Relaxed crystal structures

Ce3N4 (R-3m), relaxed in r2SCAN:
{"group": "R-3m", "cell": {"a": 3.749, "c": 26.481}, "sites": [["Ce", "3a", 0, 0, 0], ["Ce", "6c", 0, 0, 0.2225], ["N", "6c", 0, 0, 0.1319], ["N", "6c", 0, 0, 0.3773]]}

LuInN2 (R-3m), relaxed in r2SCAN:
{"group": "R-3m", "cell": {"a": 3.356, "c": 15.973}, "sites": [["Lu", "3a", 0, 0, 0], ["In", "3b", 0, 0, 0.5], ["N", "6c", 0, 0, 0.2508]]}

CaGeN2 (R-3m), relaxed in r2SCAN:
{"group": "R-3m", "cell": {"a": 3.113, "c": 16.047}, "sites": [["Ca", "3a", 0, 0, 0], ["Ge", "3b", 0, 0, 0.5], ["N", "6c", 0, 0, 0.2336]]}
